Relaxed structures: Cmcm NiB(111) on Fm-3m NiSi2(110)

5 cells of NiB(111) on 4 of NiSi2(110), with [3-1-2] along [1-1-2]; the film is strained by +3.7% and +0.1% in the plane and −1.2% along its normal. The learned potential PET-MAD placed the film on the substrate, for up to three pairs of terminations. DFT then relaxed up to 6 Å on each side of the interface, with the rest of the substrate held and the rest of the film rigid, and the same atoms of each slab alone.

The interface (60 B, 88 Ni and 56 Si atoms), relaxed in r2SCAN+rVV10:
204
Lattice="3.8004 5.3745 0 -11.4011 5.3745 0 0 0 38.4" pbc="T T F"
Si -1.896 1.429 7.439
Si -5.696 3.952 7.437
Si -1.895 3.952 7.437
Si 1.905 3.952 7.437
Si -9.497 6.804 7.439
Si -5.696 6.804 7.439
Si -1.896 6.804 7.439
Si -5.696 9.327 7.437
Ni 0.003 0.004 7.548
Ni -7.597 5.379 7.548
Ni -3.797 5.379 7.548
Ni 0.003 5.379 7.548
Si 0.002 1.353 9.336
Si -7.599 4.027 9.335
Si -3.799 4.027 9.335
Si 0.002 4.027 9.335
Si -7.598 6.728 9.336
Si -3.798 6.728 9.336
Si 0.003 6.728 9.336
Si -7.599 9.401 9.335
Ni -5.699 2.69 9.487
Ni -1.899 2.69 9.487
Ni 1.902 2.69 9.487
Ni -5.699 8.064 9.487
Ni 0 0.001 11.279
Si -1.899 1.33 11.285
Si -5.701 4.046 11.287
Si -1.9 4.046 11.287
Si 1.9 4.046 11.287
Ni -7.601 5.376 11.279
Ni -3.801 5.376 11.279
Ni 0 5.376 11.279
Si -9.5 6.704 11.285
Si -5.7 6.704 11.285
Si -1.899 6.704 11.285
Si -5.701 9.421 11.287
Si 0 1.344 13.164
Ni -5.701 2.687 13.164
Ni -1.9 2.687 13.164
Ni 1.9 2.687 13.164
Si -7.601 4.031 13.164
Si -3.8 4.031 13.164
Si 0 4.031 13.164
Si -7.601 6.718 13.164
Si -3.8 6.718 13.164
Si 0 6.718 13.164
Ni -5.701 8.062 13.164
Si -7.601 9.405 13.164
Ni -7.594 5.361 15.044
Ni -3.801 5.407 15.048
Si -9.509 6.703 15.048
Si -1.918 1.333 15.05
Si -5.681 4.028 15.058
Si -1.917 4.02 15.064
Si 1.882 4.016 15.062
Ni -0.014 5.353 15.067
Ni 3.785 5.367 15.07
Si -5.714 6.735 15.075
Si -1.882 6.727 15.056
Si -5.712 9.409 15.069
Ni -5.597 2.669 16.936
Ni -1.933 2.664 16.92
Ni 1.855 2.668 16.906
Si -7.564 3.986 16.927
Si -7.613 6.728 16.934
Si -3.775 6.797 16.921
Si -0.058 1.296 17.007
Si -0.032 4.004 17.003
Si -3.788 4.118 16.974
Si -0.011 6.584 17.04
Ni -5.728 8.09 16.958
Si -7.643 9.407 17.002
Si -5.663 4.174 18.704
Ni -7.64 5.336 18.699
Si -9.557 6.583 18.705
Si -2.063 1.387 18.797
Si -2.114 3.92 18.825
Ni -3.807 5.587 18.774
Si 1.881 3.773 18.906
Ni 3.622 5.345 18.922
Si -5.769 6.773 18.898
Si -1.838 6.793 18.874
Si -5.729 9.398 18.91
Ni -0.139 5.155 19.013
B -2.872 2.742 20.482
B -3.032 7.03 20.512
B 0.793 3.868 20.57
B -6.827 6.016 20.555
B -6.707 10.219 20.61
Ni -6.203 3.788 20.804
Ni -2.392 4.948 20.812
Ni -9.979 7.236 20.792
Ni -6.169 8.118 20.781
Ni 1.445 6.07 20.857
Ni -0.921 7.046 21.037
B -4.176 3.776 21.137
Ni -8.523 4.891 21.088
Ni -4.766 5.947 21.112
Ni -8.507 9.28 21.096
B -0.325 0.641 21.17
Ni -0.919 2.798 21.164
B -0.356 4.95 21.249
B -8.005 7.075 21.26
B -4.155 8.094 21.256
B 0.283 1.675 22.511
B -7.336 3.795 22.54
B -3.547 4.854 22.504
B -7.331 8.134 22.522
B 0.265 5.995 22.551
Ni -2.96 2.749 22.68
Ni 0.847 3.86 22.697
Ni -6.763 5.946 22.694
Ni -2.959 6.99 22.69
Ni -6.741 10.283 22.685
Ni -5.291 3.792 23.107
Ni -1.492 4.887 23.119
Ni 2.32 5.977 23.129
Ni -9.093 7.065 23.123
Ni -5.291 8.1 23.121
B -8.539 4.9 23.248
B -4.76 5.963 23.239
B -0.958 7.065 23.248
B -8.544 9.223 23.244
B -0.942 2.757 23.26
B -4.074 2.772 24.505
B -0.275 3.846 24.514
B -7.877 5.995 24.506
B -4.076 7.06 24.505
B -7.871 10.296 24.514
Ni 0.275 1.693 24.661
Ni -7.327 3.844 24.668
Ni -3.53 4.918 24.651
Ni 0.273 6.008 24.666
Ni -7.329 8.153 24.66
Ni -2.07 2.777 25.069
Ni 1.731 3.852 25.069
Ni -9.67 4.926 25.069
Ni -5.87 6.001 25.069
Ni -2.07 7.076 25.069
B -5.313 3.853 25.223
B -1.513 4.928 25.223
B 2.287 6.003 25.223
B -9.114 7.078 25.223
B -5.313 8.153 25.223
B -0.846 1.72 26.478
B -4.647 4.945 26.478
B -0.846 6.02 26.478
B -8.447 8.17 26.478
B -4.647 9.245 26.478
Ni -4.09 2.797 26.631
Ni -0.29 3.872 26.631
Ni -7.891 6.021 26.631
Ni -4.09 7.096 26.631
Ni -7.891 10.321 26.631
Ni 1.173 1.728 27.054
Ni -6.428 3.878 27.054
Ni -2.628 4.952 27.054
Ni 1.173 6.027 27.054
Ni -6.428 8.177 27.054
B -2.08 2.818 27.184
B 1.721 3.893 27.184
B -9.681 4.968 27.184
B -5.88 6.043 27.184
B -2.08 7.118 27.184
B -5.203 2.836 28.455
B -1.403 3.911 28.455
B 2.398 4.986 28.455
B -9.003 6.061 28.455
B -5.203 7.136 28.455
Ni -0.887 1.756 28.565
Ni -4.688 4.981 28.565
Ni -0.887 6.056 28.565
Ni -8.488 8.206 28.565
Ni -4.688 9.281 28.565
Ni -3.184 2.823 28.96
Ni 0.616 3.898 28.96
Ni -6.985 6.047 28.96
Ni -3.184 7.122 28.96
Ni -6.985 10.347 28.96
B 1.167 1.79 29.196
B -6.433 3.939 29.196
B -2.633 5.014 29.196
B 1.167 6.089 29.196
B -6.433 8.239 29.196
B -1.982 1.786 30.605
Ni -5.226 2.823 30.565
B 1.818 2.861 30.605
Ni -1.426 3.898 30.565
B -5.783 5.011 30.605
Ni 2.375 4.973 30.565
Ni -9.026 6.048 30.565
B -1.982 6.086 30.605
Ni -5.226 7.123 30.565
B -5.783 9.31 30.605
Ni 0.067 1.718 30.877
Ni -7.534 3.868 30.877
Ni -3.734 4.943 30.877
Ni 0.067 6.018 30.877
Ni -7.534 8.168 30.877
B -3.26 2.893 31.043
B 0.54 3.968 31.043
B -7.061 6.118 31.043
B -3.26 7.193 31.043
B -7.061 10.417 31.043

The strained slab of Cmcm NiB(111) alone (60 B and 60 Ni atoms), relaxed in r2SCAN+rVV10:
120
Lattice="3.8004 5.3745 0 -11.4011 5.3745 0 0 0 24" pbc="T T F"
B -2.949 2.697 6.784
B 0.851 3.771 6.784
B -6.75 5.921 6.784
B -2.949 6.996 6.784
B -6.75 10.221 6.784
Ni -6.255 3.867 6.96
Ni -2.454 4.942 6.96
Ni 1.346 6.017 6.96
Ni -10.055 7.092 6.96
Ni -6.255 8.167 6.96
B -0.415 0.589 7.255
Ni -0.979 2.782 7.276
B -4.215 3.813 7.255
Ni -8.58 4.932 7.276
B -0.415 4.888 7.255
Ni -4.78 6.006 7.276
B -8.015 7.038 7.255
Ni -0.979 7.082 7.276
B -4.215 8.113 7.255
Ni -8.58 9.231 7.276
B 0.231 1.661 8.626
B -7.37 3.81 8.626
B -3.569 4.885 8.626
B 0.231 5.96 8.626
B -7.37 8.11 8.626
Ni -2.992 2.762 8.866
Ni 0.808 3.837 8.866
Ni -6.793 5.987 8.866
Ni -2.992 7.062 8.866
Ni -6.793 10.287 8.866
Ni -5.315 3.83 9.27
Ni -1.515 4.905 9.27
Ni 2.286 5.98 9.27
Ni -9.115 7.055 9.27
Ni -5.315 8.13 9.27
B -0.973 2.764 9.395
B -8.574 4.914 9.395
B -4.774 5.989 9.395
B -0.974 7.064 9.395
B -8.574 9.214 9.395
B -4.104 2.777 10.661
B -0.304 3.852 10.661
B -7.904 6.002 10.661
B -4.104 7.077 10.661
B -7.904 10.302 10.661
Ni 0.247 1.714 10.799
Ni -7.354 3.864 10.799
Ni -3.553 4.939 10.799
Ni 0.247 6.013 10.799
Ni -7.353 8.163 10.799
Ni -2.094 2.787 11.219
Ni 1.707 3.862 11.219
Ni -9.694 4.937 11.219
Ni -5.894 6.012 11.219
Ni -2.094 7.087 11.219
B -5.337 3.864 11.373
B -1.537 4.939 11.373
B 2.263 6.014 11.373
B -9.138 7.089 11.373
B -5.337 8.164 11.373
B -0.87 1.731 12.628
B -4.671 4.956 12.628
B -0.87 6.031 12.628
B -8.471 8.181 12.628
B -4.671 9.255 12.628
Ni -4.114 2.807 12.781
Ni -0.314 3.882 12.781
Ni 3.486 4.957 12.781
Ni -7.915 6.032 12.781
Ni -4.114 7.107 12.781
Ni 1.149 1.738 13.204
Ni -6.452 3.888 13.204
Ni -2.652 4.963 13.204
Ni 1.149 6.038 13.204
Ni -6.452 8.188 13.204
B -2.104 2.829 13.334
B 1.697 3.904 13.334
B -9.705 4.979 13.334
B -5.904 6.054 13.334
B -2.104 7.129 13.334
B -5.227 2.847 14.605
B -1.426 3.922 14.605
B 2.374 4.997 14.605
B -9.027 6.072 14.605
B -5.227 7.147 14.605
Ni -0.911 1.767 14.714
Ni -4.712 4.992 14.714
Ni -0.911 6.067 14.714
Ni -8.512 8.216 14.714
Ni -4.712 9.291 14.714
Ni -3.208 2.833 15.11
Ni 0.592 3.908 15.11
Ni -7.009 6.058 15.11
Ni -3.208 7.133 15.11
Ni -7.009 10.358 15.11
B 1.143 1.8 15.346
B -6.457 3.95 15.346
B -2.657 5.025 15.346
B 1.143 6.1 15.346
B -6.457 8.25 15.346
Ni -5.25 2.834 16.715
Ni -1.45 3.909 16.715
Ni 2.351 4.984 16.715
Ni -9.05 6.059 16.715
Ni -5.25 7.133 16.715
B -2.006 1.797 16.755
B 1.794 2.872 16.755
B -5.807 5.021 16.755
B -2.006 6.096 16.755
B -5.807 9.321 16.755
Ni 0.043 1.729 17.027
Ni -7.558 3.879 17.027
Ni -3.758 4.954 17.027
Ni 0.043 6.029 17.027
Ni -7.558 8.178 17.027
B -3.284 2.904 17.192
B 0.516 3.979 17.192
B -7.085 6.128 17.192
B -3.284 7.203 17.192
B -7.085 10.428 17.192
